Relaxed structures from a DFT study of the coincidence interface of Mo(110) with TiN(001)

They can include metastable forms and reference structures, such as a clean host or a free molecule. Learned potentials proposed many of the starting structures, and made any amorphous part.

A slab (Mo72N40Ti40), relaxed in r2SCAN with the first 32 atoms held:
152
Lattice="8.1857 0 0 1.819 10.29 0 0 0 33.2083" pbc="T T F"
N 4.092 0.005 12.913
Ti 4.036 2.011 13.041
N 6.089 2.062 12.972
N 3.913 8.238 12.972
Ti 5.966 8.289 13.041
N 8.184 0.005 13.091
Ti 6.171 0.064 13.085
N 2.021 2.01 13.131
Ti 6.023 4.098 13.084
Ti 1.995 4.152 13.143
Ti 8.007 6.148 13.143
Ti 3.979 6.202 13.084
N 7.981 8.29 13.131
Ti 3.831 10.236 13.085
Ti 8.174 2.113 13.183
N 4.011 4.092 13.165
N 8.089 4.113 13.17
N 1.913 6.187 13.17
N 5.991 6.208 13.165
Ti 1.828 8.187 13.183
Mo 4.087 3.924 15.37
Mo 5.916 6.376 15.37
Mo 2.298 1.404 15.478
Mo 7.704 8.896 15.478
Mo 5.027 1.285 15.642
Mo 4.975 9.015 15.642
Mo 7.678 1.217 15.685
Mo 1.298 3.851 15.733
Mo 6.891 3.854 15.661
Mo 3.111 6.446 15.661
Mo 8.704 6.449 15.733
Mo 2.324 9.083 15.685
N 2.045 0.005 6.553
N 6.138 0.005 6.553
N 4.046 2.067 6.561
N 8.14 2.067 6.565
N 1.955 4.123 6.587
N 6.047 4.124 6.58
N 3.955 6.176 6.58
N 8.047 6.177 6.587
N 1.862 8.233 6.565
N 5.956 8.233 6.561
Ti 4.092 0.005 6.721
Ti 8.184 0.005 6.744
Ti 6.093 2.07 6.739
Ti 3.909 8.23 6.739
Ti 2 2.068 6.757
Ti 4 4.125 6.767
Ti 8.093 4.125 6.769
Ti 1.909 6.175 6.769
Ti 6.002 6.175 6.767
Ti 8.002 8.232 6.757
N 4.092 0.005 8.727
Ti 2.04 0.005 8.77
Ti 6.143 0.005 8.77
N 8.184 0.005 8.768
N 1.999 2.065 8.788
Ti 4.044 2.065 8.779
N 6.094 2.065 8.753
Ti 8.142 2.063 8.778
Ti 1.955 4.12 8.804
N 4 4.122 8.804
Ti 6.046 4.125 8.797
N 8.094 4.122 8.799
N 1.908 6.178 8.799
Ti 3.956 6.175 8.797
N 6.003 6.178 8.804
Ti 8.047 6.18 8.804
Ti 1.86 8.237 8.778
N 3.908 8.235 8.753
Ti 5.958 8.235 8.779
N 8.003 8.235 8.788
N 2.041 0.004 10.925
Ti 4.092 0.005 10.881
N 6.142 0.006 10.925
Ti 8.184 0.005 10.909
Ti 1.991 2.056 10.928
N 4.044 2.064 10.925
Ti 6.105 2.059 10.893
Ti 8.1 4.113 10.933
Ti 1.902 6.187 10.933
Ti 3.897 8.241 10.893
N 5.958 8.236 10.925
Ti 8.011 8.244 10.928
N 8.144 2.063 10.958
N 1.953 4.12 10.985
Ti 3.996 4.117 10.958
N 6.049 4.125 10.957
N 3.953 6.175 10.957
Ti 6.006 6.183 10.958
N 8.049 6.18 10.985
N 1.859 8.238 10.958
Mo 4.092 0.005 17.722
Mo 1.369 0.044 17.826
Mo 0.46 2.555 17.836
Mo 3.178 2.602 17.777
Mo 5.883 2.58 17.761
Mo 2.303 5.144 17.817
Mo 5.001 5.15 17.763
Mo 7.699 5.156 17.817
Mo 4.119 7.72 17.761
Mo 6.824 7.698 17.777
Mo 9.542 7.745 17.836
Mo 8.633 10.256 17.826
Mo 2.289 1.29 20.015
Mo 4.998 1.293 20.018
Mo 7.716 1.292 20.029
Mo 1.361 3.863 20.033
Mo 4.099 3.863 20.017
Mo 6.816 3.864 20.023
Mo 3.186 6.436 20.023
Mo 5.903 6.437 20.017
Mo 8.641 6.437 20.033
Mo 2.286 9.008 20.029
Mo 5.004 9.007 20.018
Mo 7.713 9.01 20.015
Mo 1.361 0.004 22.252
Mo 4.092 0.005 22.251
Mo 6.822 0.006 22.252
Mo 0.459 2.58 22.255
Mo 3.183 2.578 22.252
Mo 5.906 2.576 22.253
Mo 7.723 5.148 22.254
Mo 2.28 5.152 22.254
Mo 5.001 5.15 22.253
Mo 4.096 7.724 22.253
Mo 6.82 7.722 22.252
Mo 9.543 7.72 22.255
Mo 2.274 1.292 24.492
Mo 5.001 1.291 24.493
Mo 7.727 1.291 24.492
Mo 1.36 3.862 24.493
Mo 4.092 3.864 24.494
Mo 6.821 3.865 24.493
Mo 3.181 6.435 24.493
Mo 5.91 6.436 24.494
Mo 8.642 6.438 24.493
Mo 2.275 9.009 24.492
Mo 5.001 9.009 24.493
Mo 7.728 9.008 24.492
Mo 1.361 0.003 26.614
Mo 4.092 0.005 26.617
Mo 6.823 0.007 26.614
Mo 0.456 2.58 26.616
Mo 3.18 2.576 26.616
Mo 5.909 2.577 26.617
Mo 7.727 5.148 26.617
Mo 2.275 5.152 26.617
Mo 5.001 5.15 26.619
Mo 4.093 7.723 26.617
Mo 6.822 7.724 26.616
Mo 9.546 7.72 26.616
